Relaxed structures from a DFT study of S substituting for Si at the Σ11 (113)[1-10] symmetric tilt grain boundary in fluorite CoSi2

They can include metastable forms and reference structures, such as a clean host or a free molecule. Learned potentials proposed many of the starting structures, and made any amorphous part.

A periodic cell (Co60SSi119), relaxed in r2SCAN with the first 26 atoms held:
180
Lattice="9.3966 6.233 0 -5.638 6.233 0 0 0 24.167" pbc="T T T"
Si -1.751 3.025 0.036
Si 1.753 2.995 0.038
Si 3.632 9.229 0.038
Si 0.128 9.258 0.036
Si -3.774 4.719 1.103
Si 3.744 4.719 1.103
Si 0.012 4.784 1.135
Si 1.891 11.017 1.135
Si -1.89 6.442 1.382
Si 5.627 6.442 1.382
Si 0.009 0.153 1.489
Si 1.889 6.386 1.489
Si 1.903 6.186 22.574
Si 3.783 12.419 22.574
Si -1.891 6.326 22.694
Si 5.626 6.326 22.694
Co -0.003 2.228 22.853
Co 1.876 8.461 22.853
Si -3.765 4.527 23.04
Si 3.752 4.527 23.04
Si -0.001 4.692 23.037
Si 1.878 10.925 23.037
Co -3.831 6.83 24.094
Co 3.687 6.83 24.094
Co 0.06 6.886 24.142
Co 7.578 6.886 24.142
Co -1.873 4.111 2.034
Co 5.644 4.111 2.034
Co 1.869 4.047 2.056
Co 3.749 10.281 2.056
Si 1.882 1.767 2.29
Si -0.002 8.033 2.286
Si 3.762 8.001 2.29
Si 7.517 8.034 2.293
Si -0.013 3.492 3.294
Si 3.766 3.496 3.28
Si 1.868 9.728 3.292
Si 5.647 9.727 3.281
Co 0 1.215 3.489
Co -1.877 7.445 3.452
Co 1.878 7.449 3.481
Co 5.64 7.446 3.459
Si 1.876 5.195 4.05
Si -1.877 5.2 4.058
Si 5.636 5.204 4.056
Si 3.76 11.427 4.052
Si -3.749 6.886 4.739
Si -0.007 6.889 4.733
Si 3.759 6.89 4.735
Si 7.511 6.896 4.748
Co -3.755 4.632 5.258
Co -0.001 4.635 5.265
Co 3.751 4.638 5.261
Co 1.879 10.873 5.262
Si -1.876 8.56 5.545
Si 0.006 2.329 5.565
Si 1.874 8.566 5.553
Si 5.632 8.557 5.56
Si 5.633 4.071 6.429
Si 3.761 10.293 6.436
Si -1.879 4.065 6.452
Si 1.875 4.068 6.451
Co -0.004 7.992 6.741
Co 1.901 1.756 6.753
Co 3.737 7.985 6.754
Co 7.515 7.999 6.769
Si -3.754 5.739 7.257
Si 0.002 5.74 7.257
Si 3.733 5.744 7.262
Si 7.528 5.746 7.252
Si 0.012 1.199 7.949
Si -1.862 7.429 7.997
Si 1.852 7.44 7.998
Si 5.627 7.431 7.958
Co -1.871 5.186 8.516
Co 1.85 5.197 8.536
Co 5.629 5.189 8.506
Co 3.772 11.416 8.504
Si -1.882 2.897 8.747
Si 1.918 2.871 8.699
Si -0.016 9.135 8.67
Si 3.738 9.097 8.698
Si -3.658 4.615 9.722
Si -0.076 4.631 9.728
Si 3.793 4.675 9.682
Si 1.833 10.91 9.65
Co 0.053 2.332 9.99
Co -1.854 8.545 10.045
Co 5.604 8.511 10.017
Co 1.838 8.606 10.044
Si 0 0.073 10.478
Si -1.82 6.155 10.646
Si 5.647 6.158 10.621
Si 1.744 6.312 10.569
Co 1.895 4.005 10.785
Co 3.763 10.261 10.765
Si 3.718 7.79 10.936
Si 1.914 1.548 10.95
Si 7.535 7.954 10.952
S -0.015 8.807 11.211
Co 7.638 5.699 11.999
Si 0.105 3.169 12.134
Co 0.077 5.485 12.092
Co -3.823 5.573 12.064
Co 3.667 5.637 12.051
Si 5.504 9.438 12.12
Si 3.506 3.308 12.188
Si 2.167 9.572 12.194
Si 0.015 7.634 13.038
Si 1.865 1.417 13.223
Si 3.753 7.677 13.215
Si 7.543 7.753 13.191
Si -1.862 5.991 13.433
Si 5.656 6.028 13.445
Si 1.872 6.07 13.559
Si 3.752 12.306 13.584
Co -1.865 8.341 14.062
Co 1.869 8.413 14.088
Co 5.633 8.352 14.113
Co 0.021 2.15 14.164
Si -3.761 4.428 14.373
Si 0.004 4.441 14.365
Si 3.772 4.432 14.4
Si 1.868 10.695 14.411
Si -0.01 8.952 15.304
Si -1.883 2.74 15.359
Si 1.908 2.734 15.364
Si 3.762 8.963 15.368
Co -1.883 5.021 15.529
Co 5.635 5.022 15.532
Co 1.892 5.013 15.565
Co 3.757 11.238 15.574
Si -1.874 7.268 16.11
Si 1.877 7.274 16.103
Si 5.637 7.266 16.137
Si 0.003 1.027 16.151
Si -3.748 5.572 16.824
Si -0.004 5.586 16.788
Si 3.767 5.577 16.831
Si 7.509 5.588 16.814
Co 1.891 1.596 17.34
Co 0.001 7.84 17.316
Co 3.754 7.829 17.338
Co 7.515 7.839 17.339
Si -1.884 3.913 17.629
Si 1.887 3.902 17.636
Si 5.634 3.906 17.617
Si 3.763 10.133 17.642
Si 0.005 2.182 18.511
Si -1.869 8.406 18.518
Si 1.875 8.412 18.506
Si 5.636 8.407 18.523
Co -3.757 4.473 18.849
Co 0.002 4.495 18.8
Co 3.764 4.471 18.846
Co 1.877 10.722 18.809
Si -3.763 6.731 19.335
Si 0.009 6.739 19.322
Si 3.75 6.73 19.334
Si 7.524 6.734 19.334
Si -1.87 5.047 20.035
Si 1.876 5.047 20.03
Si 5.645 5.046 20.036
Si 3.754 11.28 20.034
Co 0.002 1.067 20.589
Co -1.874 7.285 20.587
Co 1.878 7.297 20.589
Co 5.64 7.285 20.589
Si 3.766 3.343 20.824
Si -0.006 3.384 20.756
Si 1.871 9.613 20.759
Si 5.644 9.576 20.825
Si 1.952 1.622 21.762
Si -0.078 7.876 21.781
Si 3.829 7.855 21.762
Si 7.439 7.876 21.781
Co 1.85 3.908 22.079
Co -1.854 3.959 22.094
Co 5.663 3.959 22.097
Co 3.729 10.14 22.081

A periodic cell (Co60SSi119), relaxed in r2SCAN with the first 26 atoms held:
180
Lattice="9.3966 6.233 0 -5.638 6.233 0 0 0 24.167" pbc="T T T"
Si -1.751 3.025 0.036
Si 1.753 2.995 0.038
Si 3.632 9.229 0.038
Si 0.128 9.258 0.036
Si -3.774 4.719 1.103
Si 3.744 4.719 1.103
Si 0.012 4.784 1.135
Si 1.891 11.017 1.135
Si -1.89 6.442 1.382
Si 5.627 6.442 1.382
Si 0.009 0.153 1.489
Si 1.889 6.386 1.489
Si 1.903 6.186 22.574
Si 3.783 12.419 22.574
Si -1.891 6.326 22.694
Si 5.626 6.326 22.694
Co -0.003 2.228 22.853
Co 1.876 8.461 22.853
Si -3.765 4.527 23.04
Si 3.752 4.527 23.04
Si -0.001 4.692 23.037
Si 1.878 10.925 23.037
Co -3.831 6.83 24.094
Co 3.687 6.83 24.094
Co 0.06 6.886 24.142
Co 7.578 6.886 24.142
Co -1.873 4.111 2.033
Co 5.645 4.111 2.033
Co 1.869 4.047 2.055
Co 3.749 10.279 2.056
Si 1.883 1.767 2.291
Si -0.001 8.033 2.287
Si 3.762 8 2.291
Si 7.518 8.033 2.288
Si -0.012 3.494 3.295
Si 3.768 3.491 3.277
Si 1.868 9.727 3.295
Si 5.648 9.725 3.28
Co -0.002 1.215 3.486
Co -1.874 7.443 3.455
Co 1.875 7.448 3.484
Co 5.645 7.443 3.456
Si -1.876 5.2 4.058
Si 1.877 5.194 4.051
Si 5.641 5.201 4.058
Si 3.759 11.427 4.052
Si -3.752 6.883 4.728
Si -0.006 6.894 4.749
Si 3.765 6.882 4.723
Si 7.513 6.895 4.752
Co -3.755 4.631 5.257
Co -0.003 4.638 5.271
Co 3.76 4.63 5.254
Co 1.879 10.872 5.268
Si -0.002 2.33 5.559
Si -1.874 8.556 5.55
Si 1.872 8.563 5.558
Si 5.649 8.556 5.552
Si 1.881 4.057 6.434
Si 5.636 4.062 6.443
Si 3.761 10.293 6.437
Si -1.882 4.066 6.452
Co 1.882 1.749 6.734
Co 3.76 7.981 6.726
Co -0.007 7.996 6.775
Co 7.524 7.999 6.778
Si 3.752 5.738 7.247
Si -3.762 5.737 7.253
Si 0.006 5.74 7.262
Si 7.528 5.741 7.261
Si 0.012 1.195 7.969
Si -1.889 7.429 7.976
Si 1.886 7.425 7.953
Si 5.631 7.424 7.957
Co -1.883 5.189 8.528
Co 1.883 5.172 8.516
Co 5.632 5.183 8.509
Co 3.768 11.415 8.52
Si -1.878 2.899 8.747
Si 1.887 2.865 8.683
Si -0.008 9.131 8.741
Si 3.769 9.094 8.677
Si -3.682 4.594 9.703
Si -0.059 4.623 9.679
Si 3.829 4.603 9.69
Si 1.813 10.859 9.678
Co 0.046 2.334 10.035
Co -1.919 8.524 10.046
Co 5.617 8.52 10.01
Co 1.91 8.572 9.995
Si -0.004 0.062 10.498
Si 1.869 6.296 10.486
Si -1.878 6.177 10.604
Si 5.646 6.158 10.599
Co 1.888 4 10.803
Co 3.761 10.249 10.78
Si 1.881 1.59 11.014
Si 3.762 7.797 10.955
Si 7.518 7.938 10.952
Si 0.017 7.956 10.952
Co 7.587 5.644 11.997
Co 0.074 5.665 11.975
Si 0.021 3.348 12.093
Si 3.749 3.312 12.094
Co -3.815 5.551 12.099
Co 3.722 5.613 12.054
Si 5.521 9.432 12.121
Si 1.997 9.48 12.12
S 1.851 1.358 13.18
Si 3.744 7.702 13.224
Si 7.551 7.745 13.18
Si -0.017 7.75 13.181
Si -1.803 5.934 13.416
Si 5.65 6.031 13.469
Si 3.697 12.245 13.548
Si 1.868 6.095 13.568
Co 0.078 2.175 14.084
Co -1.972 8.33 14.062
Co 1.863 8.418 14.136
Co 5.648 8.351 14.119
Si -3.753 4.418 14.371
Si 0.038 4.441 14.393
Si 3.735 4.432 14.364
Si 1.849 10.68 14.393
Si -1.854 2.74 15.339
Si -0.057 8.969 15.345
Si 1.891 2.79 15.423
Si 3.768 8.976 15.37
Co -1.867 5.023 15.506
Co 5.607 5.01 15.53
Co 3.759 11.26 15.546
Co 1.886 5.045 15.579
Si 0.011 1.041 16.116
Si -1.892 7.265 16.125
Si 1.878 7.29 16.14
Si 5.633 7.263 16.138
Si -3.747 5.579 16.816
Si -0.009 5.599 16.81
Si 3.763 5.591 16.841
Si 7.503 5.588 16.795
Co 1.881 1.606 17.344
Co -0.018 7.848 17.323
Co 3.762 7.846 17.346
Co 7.527 7.843 17.312
Si -1.883 3.915 17.621
Si 5.626 3.917 17.632
Si 3.762 10.149 17.632
Si 1.885 3.921 17.657
Si -0.003 2.186 18.512
Si -1.88 8.417 18.529
Si 1.87 8.421 18.509
Si 5.65 8.412 18.52
Co -3.755 4.479 18.839
Co -0.006 4.499 18.808
Co 1.878 10.732 18.802
Co 3.76 4.482 18.858
Si -3.767 6.734 19.337
Si 0.003 6.744 19.329
Si 3.75 6.741 19.338
Si 7.526 6.743 19.323
Si -1.875 5.051 20.041
Si 1.871 5.056 20.041
Si 5.646 5.054 20.041
Si 3.754 11.284 20.032
Co -0.001 1.068 20.589
Co -1.879 7.289 20.589
Co 1.875 7.304 20.589
Co 5.644 7.29 20.587
Si 3.764 3.346 20.828
Si -0.008 3.385 20.759
Si 1.872 9.62 20.756
Si 5.643 9.582 20.819
Si 1.949 1.622 21.764
Si -0.08 7.878 21.782
Si 3.83 7.857 21.759
Si 7.439 7.878 21.782
Co 1.849 3.908 22.081
Co -1.855 3.959 22.095
Co 5.663 3.959 22.096
Co 3.729 10.142 22.078

A periodic cell (Co60SSi119), relaxed in r2SCAN with the first 26 atoms held:
180
Lattice="9.3966 6.233 0 -5.638 6.233 0 0 0 24.167" pbc="T T T"
Si -1.751 3.025 0.036
Si 1.753 2.995 0.038
Si 3.632 9.229 0.038
Si 0.128 9.258 0.036
Si -3.774 4.719 1.103
Si 3.744 4.719 1.103
Si 0.012 4.784 1.135
Si 1.891 11.017 1.135
Si -1.89 6.442 1.382
Si 5.627 6.442 1.382
Si 0.009 0.153 1.489
Si 1.889 6.386 1.489
Si 1.903 6.186 22.574
Si 3.783 12.419 22.574
Si -1.891 6.326 22.694
Si 5.626 6.326 22.694
Co -0.003 2.228 22.853
Co 1.876 8.461 22.853
Si -3.765 4.527 23.04
Si 3.752 4.527 23.04
Si -0.001 4.692 23.037
Si 1.878 10.925 23.037
Co -3.831 6.83 24.094
Co 3.687 6.83 24.094
Co 0.06 6.886 24.142
Co 7.578 6.886 24.142
Co -1.872 4.109 2.032
Co 5.645 4.108 2.031
Co 1.87 4.044 2.054
Co 3.75 10.277 2.056
Si 1.885 1.765 2.293
Si -0.001 8.031 2.289
Si 3.762 7.998 2.292
Si 7.52 8.031 2.29
Si -0.011 3.487 3.293
Si 3.768 3.484 3.275
Si 1.867 9.718 3.289
Si 5.649 9.719 3.277
Co 0.002 1.209 3.488
Co -1.873 7.437 3.456
Co 1.874 7.441 3.487
Co 5.645 7.437 3.453
Si -1.876 5.194 4.059
Si 1.876 5.186 4.05
Si 5.642 5.192 4.056
Si 3.762 11.42 4.052
Si -3.748 6.875 4.734
Si 3.766 6.87 4.717
Si 7.514 6.885 4.745
Si -0.006 6.886 4.756
Co -3.752 4.62 5.257
Co -0.002 4.627 5.267
Co 3.759 4.616 5.252
Co 1.881 10.859 5.261
Si 5.648 8.546 5.55
Si 0.009 2.318 5.562
Si -1.87 8.544 5.555
Si 1.871 8.553 5.559
Si 1.878 4.04 6.429
Si 5.639 4.048 6.439
Si 3.763 10.274 6.43
Si -1.878 4.055 6.454
Co 1.897 1.732 6.75
Co 3.758 7.962 6.722
Co -0.007 7.989 6.786
Co 7.524 7.987 6.767
Si 3.753 5.726 7.236
Si 7.536 5.729 7.249
Si -3.758 5.72 7.258
Si 0.001 5.727 7.261
Si 5.637 7.415 7.948
Si 0.007 1.17 7.954
Si -1.877 7.422 8.007
Si 1.885 7.407 7.95
Co 1.866 5.148 8.509
Co -1.879 5.179 8.528
Co 5.652 5.178 8.495
Co 3.765 11.386 8.508
Si 1.877 2.843 8.688
Si -1.873 2.884 8.744
Si 3.772 9.073 8.671
Si 0.007 9.118 8.763
Si 3.819 4.593 9.575
Si -3.677 4.579 9.707
Si -0.06 4.591 9.693
Si 1.813 10.826 9.678
Co 0.039 2.311 9.999
Co 1.923 8.542 9.998
Co 5.623 8.501 10.004
Co -1.893 8.532 10.075
Si -0.022 0.024 10.495
Si 1.861 6.268 10.481
Si -1.86 6.126 10.632
Si 5.653 6.146 10.591
Co 1.937 3.989 10.795
Co 3.76 10.212 10.766
Si 3.774 7.766 10.947
Si 7.528 7.918 10.95
Si 1.869 1.476 10.957
Si 0.045 7.853 10.953
Co 0.089 5.581 12.033
Co 7.579 5.634 12.009
Si 0.109 3.214 12.116
S 3.661 3.446 12.134
Co -3.827 5.521 12.067
Co 3.734 5.66 12.089
Si 5.53 9.424 12.119
Si 2 9.473 12.121
Si 1.835 1.408 13.206
Si 0.03 7.716 13.18
Si 3.751 7.718 13.229
Si 7.531 7.755 13.185
Si -1.871 6.035 13.46
Si 5.66 6.06 13.492
Si 1.871 6.106 13.602
Si 3.74 12.303 13.569
Co -1.901 8.432 14.036
Co 0.003 2.184 14.139
Co 1.889 8.431 14.141
Co 5.637 8.368 14.127
Si -3.763 4.441 14.368
Si -0.006 4.466 14.371
Si 1.875 10.704 14.384
Si 3.742 4.482 14.484
Si -0.014 9 15.339
Si -1.885 2.762 15.36
Si 1.876 2.76 15.357
Si 3.77 8.988 15.384
Co -1.89 5.049 15.528
Co 5.636 5.047 15.547
Co 1.863 5.037 15.591
Co 3.758 11.262 15.573
Si -0.001 1.049 16.138
Si -1.887 7.304 16.073
Si 1.876 7.293 16.14
Si 5.634 7.288 16.151
Si -3.753 5.592 16.825
Si -0.024 5.609 16.807
Si 7.513 5.603 16.815
Si 3.759 5.599 16.851
Co 1.89 1.617 17.326
Co -0.019 7.863 17.313
Co 7.517 7.855 17.339
Co 3.755 7.847 17.355
Si -1.888 3.931 17.625
Si 1.879 3.915 17.647
Si 5.63 3.928 17.636
Si 3.762 10.153 17.644
Si 0.006 2.192 18.51
Si -1.881 8.418 18.522
Si 1.865 8.425 18.512
Si 5.64 8.42 18.53
Co -3.757 4.487 18.849
Co -0.006 4.503 18.808
Co 1.876 10.734 18.813
Co 3.758 4.482 18.856
Si -3.765 6.745 19.326
Si 0.002 6.749 19.319
Si 3.748 6.741 19.344
Si 7.523 6.746 19.334
Si -1.875 5.057 20.039
Si 1.869 5.055 20.037
Si 5.643 5.056 20.044
Si 3.753 11.288 20.037
Co 0.002 1.071 20.588
Co -1.878 7.291 20.588
Co 1.872 7.304 20.589
Co 5.64 7.292 20.593
Si 3.763 3.347 20.827
Si -0.007 3.387 20.759
Si 1.871 9.62 20.761
Si 5.644 9.583 20.825
Si 1.951 1.624 21.763
Si -0.081 7.88 21.782
Si 3.828 7.858 21.764
Si 7.439 7.88 21.782
Co 1.849 3.91 22.081
Co -1.854 3.962 22.095
Co 5.663 3.96 22.097
Co 3.729 10.142 22.081

A periodic cell (Co60SSi119), relaxed in r2SCAN with the first 26 atoms held:
180
Lattice="9.3966 6.233 0 -5.638 6.233 0 0 0 24.167" pbc="T T T"
Si -1.751 3.025 0.036
Si 1.753 2.995 0.038
Si 3.632 9.229 0.038
Si 0.128 9.258 0.036
Si -3.774 4.719 1.103
Si 3.744 4.719 1.103
Si 0.012 4.784 1.135
Si 1.891 11.017 1.135
Si -1.89 6.442 1.382
Si 5.627 6.442 1.382
Si 0.009 0.153 1.489
Si 1.889 6.386 1.489
Si 1.903 6.186 22.574
Si 3.783 12.419 22.574
Si -1.891 6.326 22.694
Si 5.626 6.326 22.694
Co -0.003 2.228 22.853
Co 1.876 8.461 22.853
Si -3.765 4.527 23.04
Si 3.752 4.527 23.04
Si -0.001 4.692 23.037
Si 1.878 10.925 23.037
Co -3.831 6.83 24.094
Co 3.687 6.83 24.094
Co 0.06 6.886 24.142
Co 7.578 6.886 24.142
Co -1.873 4.109 2.032
Co 5.644 4.109 2.031
Co 1.869 4.045 2.055
Co 3.748 10.277 2.053
Si 1.883 1.766 2.293
Si -0.002 8.031 2.289
Si 3.758 7.999 2.293
Si 7.513 8.031 2.288
Si -0.013 3.489 3.292
Si 3.768 3.486 3.276
Si 1.867 9.719 3.29
Si 5.646 9.719 3.275
Co -0.005 1.211 3.482
Co -1.873 7.439 3.457
Co 1.874 7.443 3.487
Co 5.637 7.438 3.456
Si 3.756 11.421 4.047
Si -1.879 5.195 4.056
Si 1.874 5.189 4.052
Si 5.634 5.194 4.058
Si -3.755 6.873 4.721
Si 3.76 6.877 4.734
Si 7.508 6.886 4.74
Si -0.007 6.888 4.756
Co -3.76 4.62 5.25
Co -0.005 4.63 5.267
Co 3.754 4.621 5.254
Co 1.875 10.86 5.261
Si -0.008 2.322 5.553
Si -1.872 8.548 5.554
Si 5.631 8.546 5.553
Si 1.869 8.554 5.561
Si 1.875 4.048 6.438
Si 5.629 4.05 6.439
Si -1.887 4.05 6.442
Si 3.759 10.278 6.426
Co 1.876 1.735 6.723
Co 3.741 7.972 6.75
Co 0.003 7.99 6.786
Co 7.511 7.984 6.764
Si -3.764 5.723 7.246
Si 3.737 5.726 7.249
Si 7.52 5.733 7.24
Si 0.006 5.729 7.26
Si 0.003 1.18 7.945
Si -1.893 7.406 7.951
Si 1.875 7.427 8.002
Si 5.628 7.413 7.954
Co -1.886 5.168 8.509
Co 1.875 5.168 8.519
Co 5.619 5.173 8.494
Co 3.768 11.39 8.509
Si 1.881 2.845 8.675
Si -1.894 2.881 8.737
Si 3.766 9.084 8.688
Si -0.016 9.117 8.765
Si 1.825 10.854 9.573
Si -3.697 4.58 9.69
Si -0.077 4.598 9.681
Si 3.832 4.57 9.703
Co 0.018 2.313 9.991
Co -1.918 8.483 10.008
Co 5.601 8.513 10.006
Co 1.901 8.592 10.078
Si -0.02 0.051 10.477
Si 1.86 6.266 10.501
Si -1.889 6.115 10.613
Si 5.649 6.139 10.586
Co 1.875 3.98 10.772
Co 3.722 10.241 10.805
Si -0.037 7.837 10.943
Si 1.868 1.537 10.955
Si 3.777 7.712 10.954
Si 7.512 7.939 10.953
Co 0.056 5.577 12.012
Co 7.557 5.71 12.01
Si 0.096 3.218 12.123
Si 3.646 3.181 12.118
Co 3.719 5.517 12.063
Co -3.83 5.588 12.065
Si 5.537 9.446 12.113
S 1.97 9.697 12.126
Si 1.864 1.456 13.223
Si 3.782 7.645 13.202
Si -0.006 7.698 13.177
Si 7.532 7.774 13.192
Si -1.873 6.014 13.468
Si 5.649 6.044 13.489
Si 1.878 6.083 13.551
Si 3.746 12.337 13.598
Co 1.902 8.481 14.049
Co 0.009 2.19 14.15
Co -1.887 8.342 14.118
Co 5.634 8.38 14.119
Si -3.755 4.448 14.38
Si 3.762 4.423 14.369
Si -0.001 4.469 14.372
Si 1.899 10.72 14.507
Si -0.007 8.985 15.335
Si -1.887 2.756 15.369
Si 1.897 2.757 15.374
Si 3.775 8.992 15.358
Co -1.877 5.033 15.544
Co 5.633 5.033 15.544
Co 1.887 5.044 15.553
Co 3.778 11.271 15.593
Si 0.009 1.059 16.149
Si -1.878 7.275 16.147
Si 1.886 7.309 16.072
Si 5.641 7.28 16.139
Si -3.74 5.593 16.842
Si 0.005 5.602 16.802
Si 3.762 5.591 16.824
Si 7.515 5.609 16.834
Co 3.754 7.849 17.324
Co 0.016 7.857 17.312
Co 7.516 7.852 17.344
Co 1.889 1.618 17.352
Si -1.881 3.925 17.638
Si 1.887 3.925 17.631
Si 5.635 3.922 17.634
Si 3.768 10.148 17.651
Si 0.003 2.193 18.519
Si -1.862 8.419 18.522
Si 1.883 8.422 18.509
Si 5.635 8.417 18.524
Co 0.005 4.504 18.808
Co 3.763 4.485 18.845
Co 1.88 10.73 18.817
Co -3.753 4.482 18.857
Si -3.764 6.741 19.34
Si 0.013 6.75 19.32
Si 3.752 6.744 19.326
Si 7.525 6.743 19.34
Si -1.867 5.056 20.042
Si 1.878 5.056 20.034
Si 5.644 5.054 20.042
Si 3.756 11.287 20.041
Co 0.001 1.071 20.593
Co -1.871 7.292 20.587
Co 1.881 7.303 20.589
Co 5.639 7.291 20.589
Si -0.006 3.389 20.759
Si 3.766 3.35 20.822
Si 1.873 9.617 20.762
Si 5.644 9.58 20.828
Si 1.954 1.626 21.763
Si -0.077 7.879 21.78
Si 3.83 7.857 21.764
Si 7.437 7.879 21.783
Co 1.85 3.91 22.079
Co -1.853 3.96 22.096
Co 5.662 3.961 22.096
Co 3.729 10.142 22.083

A periodic cell (Co60SSi119), relaxed in r2SCAN with the first 26 atoms held:
180
Lattice="9.3966 6.233 0 -5.638 6.233 0 0 0 24.167" pbc="T T T"
Si -1.751 3.025 0.036
Si 1.753 2.995 0.038
Si 3.632 9.229 0.038
Si 0.128 9.258 0.036
Si -3.774 4.719 1.103
Si 3.744 4.719 1.103
Si 0.012 4.784 1.135
Si 1.891 11.017 1.135
Si -1.89 6.442 1.382
Si 5.627 6.442 1.382
Si 0.009 0.153 1.489
Si 1.889 6.386 1.489
Si 1.903 6.186 22.574
Si 3.783 12.419 22.574
Si -1.891 6.326 22.694
Si 5.626 6.326 22.694
Co -0.003 2.228 22.853
Co 1.876 8.461 22.853
Si -3.765 4.527 23.04
Si 3.752 4.527 23.04
Si -0.001 4.692 23.037
Si 1.878 10.925 23.037
Co -3.831 6.83 24.094
Co 3.687 6.83 24.094
Co 0.06 6.886 24.142
Co 7.578 6.886 24.142
Co -1.873 4.11 2.031
Co 5.644 4.111 2.032
Co 1.87 4.046 2.055
Co 3.749 10.279 2.055
Si 1.882 1.767 2.289
Si -0.001 8.033 2.286
Si 3.761 8.001 2.29
Si 7.516 8.033 2.286
Si -0.012 3.492 3.29
Si 3.768 3.493 3.277
Si 1.867 9.726 3.292
Si 5.648 9.724 3.275
Co -0.004 1.215 3.483
Co -1.875 7.445 3.454
Co 1.876 7.448 3.484
Co 5.643 7.444 3.454
Si 1.878 5.195 4.049
Si 3.755 11.427 4.049
Si -1.879 5.202 4.055
Si 5.639 5.201 4.056
Si -3.754 6.884 4.726
Si -0.007 6.896 4.748
Si 3.764 6.884 4.726
Si 7.511 6.894 4.747
Co -3.759 4.631 5.251
Co -0.002 4.638 5.26
Co 3.76 4.633 5.255
Co 1.876 10.871 5.263
Si -1.876 8.558 5.549
Si 5.643 8.557 5.55
Si -0.005 2.331 5.554
Si 1.874 8.565 5.557
Si -1.883 4.063 6.439
Si 1.878 4.064 6.431
Si 5.635 4.069 6.447
Si 3.758 10.291 6.431
Co 1.878 1.751 6.73
Co 3.758 7.983 6.731
Co -0.004 8.004 6.77
Co 7.516 7.999 6.768
Si -3.769 5.739 7.246
Si 0.007 5.746 7.247
Si 3.752 5.74 7.253
Si 7.525 5.742 7.253
Si 0.003 1.195 7.953
Si -1.887 7.431 7.957
Si 1.881 7.435 7.958
Si 5.633 7.429 7.96
Co -1.883 5.19 8.496
Co 1.875 5.188 8.508
Co 5.64 5.194 8.513
Co 3.757 11.408 8.506
Si -1.885 2.899 8.744
Si 1.884 2.875 8.672
Si -0.009 9.136 8.747
Si 3.766 9.092 8.682
Si -3.68 4.599 9.694
Si -0.073 4.624 9.665
Si 3.836 4.613 9.697
Si 1.81 10.854 9.682
Co 0.03 2.345 10.002
Co -1.91 8.53 10.016
Co 5.622 8.514 10.021
Co 1.899 8.574 10.011
Si -0.03 0.056 10.478
Si 1.845 6.307 10.496
Si -1.865 6.154 10.591
Si 5.662 6.157 10.618
Co 1.875 4.043 10.77
Co 3.761 10.243 10.773
Si 1.878 1.534 10.907
Si 3.76 7.789 10.954
Si -0.006 7.969 10.978
Si 7.534 7.96 10.976
Co -3.821 5.567 12.026
Co 3.713 5.609 12.048
Co 0.036 5.672 12.032
Co 7.616 5.662 12.037
Si 0.167 3.249 12.129
Si 3.582 3.225 12.124
Si 5.519 9.445 12.122
Si 2.015 9.481 12.131
Si 1.858 1.408 13.15
Si 3.753 7.696 13.222
Si -0.033 7.77 13.208
Si 7.586 7.772 13.208
Si -1.918 6.031 13.465
Si 5.689 6.049 13.459
Si 1.864 6.083 13.559
Si 3.773 12.303 13.587
Co 1.871 8.401 14.144
Co 5.655 8.352 14.119
Co 0.086 2.219 14.19
Co -1.961 8.387 14.16
Si -0.057 4.546 14.289
Si 3.824 4.524 14.28
Si -3.762 4.412 14.385
Si 1.877 10.685 14.38
Si -1.873 2.74 15.379
S 1.896 2.747 15.381
Si -0.022 8.977 15.373
Si 3.77 8.955 15.378
Co 1.888 4.945 15.537
Co -1.89 5.017 15.535
Co 5.641 5.023 15.533
Co 3.757 11.23 15.569
Si 1.888 7.225 16.12
Si 5.638 7.259 16.141
Si -0.063 0.974 16.16
Si -1.814 7.206 16.16
Si -3.758 5.583 16.826
Si 0.011 5.555 16.798
Si 3.768 5.555 16.818
Si 7.5 5.569 16.817
Co 1.882 1.649 17.268
Co 0.021 7.812 17.336
Co 3.756 7.805 17.34
Co 7.505 7.83 17.349
Si -1.889 3.907 17.642
Si 5.64 3.896 17.64
Si 3.759 10.117 17.644
Si 1.889 3.943 17.711
Si -0.001 2.185 18.505
Si -1.868 8.408 18.512
Si 1.888 8.408 18.519
Si 5.629 8.409 18.53
Co -3.762 4.484 18.842
Co -0.005 4.493 18.815
Co 1.882 10.719 18.817
Co 3.771 4.473 18.854
Si -3.765 6.749 19.291
Si 0.011 6.733 19.345
Si 3.754 6.731 19.347
Si 7.522 6.731 19.345
Si 5.651 5.05 20.048
Si -1.88 5.052 20.04
Si 3.756 11.286 20.036
Si 1.878 5.052 20.052
Co 0.011 1.071 20.578
Co -1.884 7.29 20.573
Co 1.88 7.297 20.596
Co 5.64 7.289 20.595
Si 3.765 3.342 20.829
Si -0.007 3.382 20.763
Si 1.874 9.612 20.764
Si 5.643 9.582 20.822
Si 1.951 1.621 21.759
Si -0.083 7.875 21.778
Si 3.832 7.858 21.769
Si 7.443 7.879 21.777
Co 1.851 3.905 22.084
Co -1.854 3.96 22.094
Co 5.662 3.956 22.098
Co 3.729 10.143 22.081
